Relaxed point defects in CdBe3Se4 (Pmn21)

Each is one defect in a periodic cell, named by the atoms that it adds and removes. Nearby atoms may have rearranged, and its site needn't be the most stable one. Unless it was free, the lattice is the bulk crystal's, which may come from another functional.

As in place of one Se atom (AsBe24Cd8Se31, charge +3), loosely relaxed in r2SCAN+rVV10:
64
Lattice="7.6087 6.5487 -6.2458 7.6087 -6.5487 -6.2458 -7.6087 6.5487 -6.2458" pbc="T T T"
Se 7.567 5.498 -16.114
Be 5.651 4.309 -15.637
Be 9.488 4.64 -15.483
Se 2.072 4.184 -13.533
Se 7.578 1.431 -13.351
Se 5.479 4.253 -13.407
Se 9.701 4.262 -13.37
Se 2.062 10.794 -13.426
Se 3.798 7.554 -13.06
Se 3.784 0.989 -12.954
Se 11.393 1.018 -12.955
Be 3.714 5.347 -12.71
Be 1.881 8.719 -12.716
Be 1.891 2.196 -12.578
Be 5.631 2.241 -12.519
Be 9.507 2.22 -12.5
Cd 7.568 5.483 -12.495
Cd 0.009 12.052 -12.474
Se 3.472 5.285 -10.415
Se 1.762 8.571 -10.425
Se 3.735 -1.484 -10.287
Se 11.392 -1.427 -10.309
Se 1.653 2.248 -10.307
Se -1.708 2.278 -10.288
Se 5.805 2.335 -10.288
Se 9.279 2.296 -10.294
Se -1.732 8.807 -10.307
As 1.134 6.13 -10.216
Se 7.562 -1.014 -9.983
Se 7.601 5.556 -9.891
Be 9.458 -2.248 -9.488
Be 7.557 1.18 -9.474
Be 5.721 -2.209 -9.387
Cd 3.776 0.983 -9.356
Cd 11.36 1.003 -9.423
Be 9.46 4.325 -9.411
Be -0.034 1.164 -9.347
Be -2.436 3.989 -9.281
Cd -3.817 7.597 -9.293
Be 2.283 3.935 -9.197
Be 6.076 4.189 -9.208
Cd 4.002 7.666 -9.234
Be -0.014 8.244 -9.208
Se 7.566 1.395 -7.263
Se 7.581 -5.174 -7.152
Se -0.011 1.376 -7.151
Se -2.134 4.234 -7.174
Se 5.548 -2.276 -7.134
Se 2.114 4.196 -7.102
Se 5.517 4.253 -7.132
Se 3.806 0.996 -6.752
Cd -0.014 5.479 -6.353
Be 5.696 -4.321 -6.28
Be 3.828 -1.197 -6.29
Cd 7.673 -1.039 -6.317
Be -1.918 2.186 -6.295
Be 5.699 2.186 -6.321
Be -3.852 5.333 -6.286
Be 3.804 5.363 -6.269
Be 1.904 2.139 -6.245
Se 3.729 -1.369 -4.052
Se -1.671 2.316 -4.066
Se 1.721 2.242 -4.042
Be 0.005 1.21 -3.132

As in place of one Se atom (AsBe24Cd8Se31, atomic moments summing to 0.6 μB), relaxed in r2SCAN+rVV10:
64
Lattice="7.6087 6.5487 -6.2458 7.6087 -6.5487 -6.2458 -7.6087 6.5487 -6.2458" pbc="T T T"
Se 7.61 5.547 -16.138
Be 5.712 4.35 -15.658
Be 9.509 4.353 -15.658
Se 7.609 1.342 -13.483
Se 5.518 4.24 -13.426
Se 9.698 4.241 -13.426
Se 2.069 4.278 -13.413
Se 2.085 10.806 -13.434
Se 3.791 1.019 -13.02
Se 11.424 1.018 -13.02
Se 3.804 7.556 -13.014
Be 5.694 2.191 -12.559
Be 9.521 2.192 -12.558
Be 1.904 8.767 -12.564
Be 1.898 2.239 -12.543
Be 3.799 5.343 -12.541
Cd 7.608 5.502 -12.506
Cd -0.004 5.574 -12.41
Se 3.798 -1.374 -10.288
Se 11.421 -1.379 -10.287
Se -1.711 2.314 -10.3
Se 1.706 2.321 -10.3
Se 5.902 2.291 -10.322
Se 9.314 2.29 -10.321
Se 3.827 5.155 -10.298
Se -1.73 8.855 -10.321
Se 1.733 8.86 -10.322
Se 7.609 -1.016 -9.904
Se 7.609 5.539 -9.896
As 0.001 5.429 -9.825
Be 0.005 7.818 -9.483
Be 5.715 -2.206 -9.407
Be 9.503 -2.207 -9.407
Cd 3.799 1.076 -9.377
Cd 11.415 1.072 -9.378
Be -0.001 1.223 -9.414
Be 7.608 1.187 -9.438
Be 5.725 4.335 -9.43
Be 9.496 4.334 -9.432
Be -1.922 4.363 -9.367
Be 1.93 4.368 -9.358
Cd 3.805 7.592 -9.38
Se 7.608 -5.156 -7.173
Se 5.537 -2.273 -7.17
Se 0 1.401 -7.171
Se 7.608 1.408 -7.21
Se 5.524 4.258 -7.187
Se -2.128 4.246 -7.133
Se 2.128 4.246 -7.128
Se 3.804 1.008 -6.768
Be 5.708 -4.312 -6.297
Be 3.808 -1.207 -6.296
Be -1.918 2.21 -6.277
Be 1.917 2.21 -6.275
Be 5.704 2.217 -6.318
Be -3.828 5.356 -6.281
Cd -0.002 5.443 -6.264
Be 3.828 5.356 -6.278
Cd 7.609 5.497 -6.257
Se 3.784 -1.395 -4.054
Se -1.714 2.299 -4.043
Se 1.715 2.298 -4.041
Be 0.001 1.2 -3.167
Cd 3.804 1.04 -3.135

As in place of one Se atom (AsBe24Cd8Se31, charge +2, atomic moments summing to 0.7 μB), relaxed in r2SCAN+rVV10:
64
Lattice="7.6087 6.5487 -6.2458 7.6087 -6.5487 -6.2458 -7.6087 6.5487 -6.2458" pbc="T T T"
Se 7.633 5.517 -16.137
Be 5.703 4.359 -15.646
Be 9.538 4.371 -15.643
Se 2.125 4.281 -13.478
Se 7.599 1.366 -13.435
Se 5.531 4.265 -13.417
Se 9.71 4.256 -13.414
Se 2.102 10.794 -13.44
Se 11.399 1.02 -12.999
Se 3.77 1.053 -12.967
Se 3.796 7.573 -12.981
Be 1.871 2.28 -12.626
Be 1.893 8.766 -12.562
Be 5.685 2.235 -12.533
Be 9.519 2.224 -12.534
Be 3.816 5.37 -12.545
Cd 0.013 5.482 -12.487
Cd 7.624 5.517 -12.501
Cd 0.034 12.071 -12.503
Se 1.503 2.478 -10.361
Se 11.43 -1.387 -10.282
Se 3.785 -1.318 -10.293
Se -1.825 2.142 -10.31
Se 5.889 2.314 -10.298
Se 9.277 2.323 -10.31
Se 3.895 5.18 -10.294
Se -1.761 8.84 -10.311
Se 1.763 8.867 -10.314
As 0.177 4.753 -10.017
Se 7.607 -1.008 -9.928
Se 7.646 5.562 -9.896
Be 5.71 -2.188 -9.425
Be 9.501 -2.214 -9.448
Be -0.074 1.144 -9.384
Cd 3.798 1.113 -9.358
Be 7.591 1.171 -9.412
Be -1.99 4.127 -9.378
Be 5.793 4.349 -9.405
Be 9.525 4.346 -9.425
Cd 11.253 1.003 -9.315
Cd -3.833 7.567 -9.329
Cd 3.838 7.614 -9.346
Be 0.006 8.286 -9.303
Be 2.207 4.347 -9.208
Se 7.591 -5.147 -7.191
Se 5.518 -2.292 -7.2
Se -0.001 1.416 -7.177
Se 7.603 1.357 -7.167
Se -2.14 4.249 -7.171
Se 5.559 4.263 -7.179
Se 2.191 4.241 -7.061
Se 3.8 1.024 -6.764
Be 5.679 -4.327 -6.327
Be 3.826 -1.191 -6.304
Be -1.911 2.224 -6.275
Be 1.918 2.191 -6.25
Be 5.715 2.226 -6.319
Be -3.838 5.395 -6.28
Cd 0.004 5.438 -6.296
Be 3.887 5.39 -6.241
Se 3.856 -1.4 -4.063
Se -1.721 2.325 -4.057
Se 1.719 2.286 -4.036
Be -0.013 1.211 -3.177

As in place of one Se atom (AsBe24Cd8Se31, charge +1), relaxed in r2SCAN+rVV10:
64
Lattice="7.6087 6.5487 -6.2458 7.6087 -6.5487 -6.2458 -7.6087 6.5487 -6.2458" pbc="T T T"
Se 7.585 5.522 -16.148
Be 9.502 4.326 -15.665
Be 5.71 4.323 -15.649
Cd 3.801 7.674 -15.602
Se 7.62 1.382 -13.425
Se 2.076 4.248 -13.411
Se 5.527 4.247 -13.422
Se 9.674 4.287 -13.422
Se 2.109 10.803 -13.412
Se 3.81 1.016 -13.015
Se 11.4 1.13 -13.001
Se 3.814 7.592 -13.007
Be 3.807 5.371 -12.601
Be 1.908 2.196 -12.548
Be 5.695 2.204 -12.537
Be 9.482 2.279 -12.536
Cd 0.008 5.541 -12.478
Cd 7.589 5.526 -12.463
Be 1.903 8.769 -12.523
Cd 0.021 12.052 -12.495
Se 3.804 5.197 -10.382
Se 3.811 -1.412 -10.291
Se -1.688 2.302 -10.288
Se 1.72 2.266 -10.331
Se 5.872 2.274 -10.301
Se 9.296 2.301 -10.299
Se -1.724 8.838 -10.294
Se 1.704 8.84 -10.295
Se 11.397 -1.347 -10.201
Se 7.626 -1.021 -9.908
Se 0.038 5.514 -9.857
Se 7.567 5.504 -9.832
Be 1.977 4.304 -9.479
Be 5.631 4.32 -9.498
Be 5.725 -2.23 -9.424
Be 9.488 -2.234 -9.388
Cd 3.789 1.021 -9.364
Be 0.013 1.195 -9.416
Be 7.597 1.196 -9.421
Be -1.869 4.329 -9.395
Be 9.498 4.321 -9.41
Cd -3.802 7.571 -9.369
Cd 3.801 7.608 -9.379
Be 0.005 7.732 -9.421
As 2.474 4.078 -7.277
Se 7.582 -5.182 -7.177
Se 5.554 -2.286 -7.179
Se 0.045 1.418 -7.17
Se 7.567 1.454 -7.177
Se 5.053 4.162 -7.238
Se -2.011 4.287 -7.143
Se 3.823 0.886 -6.748
Be 5.723 -4.29 -6.273
Be 3.82 -1.277 -6.267
Be 2.015 2.13 -6.253
Be 5.618 2.136 -6.258
Be -1.876 2.229 -6.285
Be -3.768 5.381 -6.267
Cd 0.175 5.498 -6.27
Be 3.686 5.621 -6.077
Se -1.704 2.283 -4.052
Se 3.812 -1.423 -4.023
Se 1.719 2.272 -4.039
Be -0.007 1.179 -3.172

As in place of one Se atom (AsBe60Cd20Se79, charge -1), relaxed in r2SCAN+rVV10:
160
Lattice="15.2175 0 0 7.6087 -6.5487 -12.4917 7.6087 13.0973 -6.2458" pbc="T T T"
Se 13.508 2.294 -16.54
Se 16.924 2.298 -16.538
Se 21.113 2.297 -16.539
Se 24.529 2.3 -16.542
Se 19.022 5.183 -16.527
Se 26.63 5.168 -16.529
Se 15.216 5.531 -16.132
Se 22.824 5.533 -16.141
Be 15.216 1.195 -15.656
Be 22.823 1.197 -15.657
Be 13.322 4.334 -15.653
Be 17.118 4.34 -15.654
Be 20.925 4.339 -15.658
Be 24.72 4.338 -15.657
Be 22.82 7.744 -15.656
Be 15.22 7.752 -15.655
Cd 19.019 1.06 -15.612
Cd 26.626 1.065 -15.617
Cd 18.993 7.647 -15.586
Cd 26.634 7.621 -15.61
Se 9.704 -2.295 -13.423
Se 13.123 -2.296 -13.427
Se 17.311 -2.293 -13.416
Se 20.728 -2.291 -13.421
Se 15.215 1.385 -13.413
Se 22.827 1.383 -13.417
Se 13.119 4.249 -13.413
Se 20.733 4.242 -13.418
Se 17.314 4.253 -13.413
Se 24.919 4.252 -13.416
Se 15.209 7.933 -13.418
Se 22.829 7.933 -13.413
Se 11.41 1.017 -13.016
Se 19.019 1.015 -13.009
Se 19.033 7.54 -12.995
Se 11.409 7.566 -13.01
Be 13.315 8.783 -12.551
Be 17.129 8.821 -12.55
Be 9.511 -4.338 -12.538
Be 13.308 -4.333 -12.531
Be 17.123 -4.333 -12.532
Be 20.915 -4.329 -12.534
Be 11.42 -1.195 -12.537
Be 19.022 -1.196 -12.531
Cd 15.213 -1.064 -12.486
Cd 22.827 -1.064 -12.481
Be 13.305 2.213 -12.528
Be 17.123 2.218 -12.532
Be 20.923 2.21 -12.532
Be 24.732 2.213 -12.529
Be 11.412 5.356 -12.536
Be 19.034 5.352 -12.532
Cd 15.215 5.504 -12.499
Cd 22.821 5.49 -12.495
Be 20.911 8.767 -12.543
Be 24.735 8.766 -12.538
Se 9.304 -4.253 -10.322
Se 13.503 -4.26 -10.293
Se 16.922 -4.253 -10.292
Se 21.116 -4.247 -10.297
Se 11.423 -1.398 -10.319
Se 19.02 -1.387 -10.291
Se 9.318 2.287 -10.291
Se 13.493 2.285 -10.288
Se 16.923 2.293 -10.291
Se 21.118 2.294 -10.293
Se 11.411 5.164 -10.291
Se 19.023 5.162 -10.285
Se 13.512 8.849 -10.297
Se 16.911 8.845 -10.288
Se 21.118 8.845 -10.292
Se 24.531 8.844 -10.293
Se 7.601 -1.01 -9.898
Se 15.222 -1.014 -9.888
Se 15.215 5.53 -9.891
Se 22.826 5.532 -9.89
Be 9.513 -2.222 -9.362
Be 13.316 -2.215 -9.409
Be 17.116 -2.213 -9.41
Be 20.938 -2.205 -9.395
Cd 19.024 1.057 -9.368
Be 7.604 1.186 -9.394
Be 15.21 1.195 -9.409
Be 9.505 4.324 -9.413
Be 13.32 4.33 -9.415
Be 17.113 4.334 -9.415
Be 20.927 4.331 -9.411
Cd 11.419 7.615 -9.378
Cd 19.007 7.621 -9.385
Be 15.22 7.746 -9.409
Be 22.822 7.745 -9.41
Be 9.503 10.886 -9.413
Be 13.33 10.892 -9.415
Be 17.1 10.891 -9.424
Be 20.922 10.889 -9.409
Cd 11.398 1.019 -9.347
Se 5.519 -2.272 -7.163
As 9.764 -2.319 -7.199
Se 13.14 -2.29 -7.173
Se 17.321 -2.294 -7.173
Se 7.594 1.375 -7.158
Se 15.216 1.391 -7.165
Se 9.705 4.251 -7.173
Se 13.121 4.265 -7.173
Se 17.312 4.257 -7.172
Se 20.723 4.257 -7.171
Se 7.605 7.935 -7.163
Se 15.213 7.944 -7.162
Se 9.704 10.806 -7.169
Se 13.114 10.805 -7.167
Se 17.315 10.808 -7.17
Se 20.73 10.807 -7.163
Se 11.427 1.033 -6.752
Se 19.017 1.02 -6.767
Se 11.407 7.569 -6.769
Se 19.019 7.568 -6.772
Be 11.382 -1.211 -6.305
Be 19.033 -1.197 -6.292
Cd 7.748 -1.139 -6.283
Cd 15.221 -1.066 -6.252
Be 5.709 2.209 -6.295
Be 9.509 2.199 -6.299
Be 13.301 2.223 -6.291
Be 17.124 2.215 -6.291
Be 11.409 5.356 -6.293
Be 19.021 5.36 -6.291
Cd 7.608 5.481 -6.254
Be 9.513 8.768 -6.289
Be 13.304 8.769 -6.288
Be 17.126 8.773 -6.292
Be 20.914 8.767 -6.29
Be 11.412 11.907 -6.279
Be 19.02 11.907 -6.284
Cd 15.216 12.039 -6.259
Cd 15.218 5.496 -6.249
Cd 7.61 12.044 -6.242
Se 5.902 2.298 -4.052
Se 3.802 -1.389 -4.044
Se 11.418 -1.393 -4.037
Se 9.313 2.293 -4.047
Se 13.505 2.3 -4.047
Se 16.925 2.296 -4.049
Se 11.411 5.164 -4.048
Se 19.021 5.166 -4.048
Se 7.591 -1.006 -3.643
Se 15.218 -1.013 -3.644
Se 7.611 5.535 -3.648
Se 15.217 5.536 -3.645
Be 7.604 1.184 -3.167
Be 15.212 1.197 -3.169
Be 5.714 4.331 -3.171
Be 9.504 4.326 -3.167
Be 13.319 4.333 -3.166
Be 17.115 4.333 -3.165
Cd 11.409 1.046 -3.132
Cd 3.809 1.059 -3.129
Se 7.606 1.391 -0.918
Se 15.21 1.388 -0.93
Se 3.803 1.016 -0.526
Se 11.41 1.02 -0.522
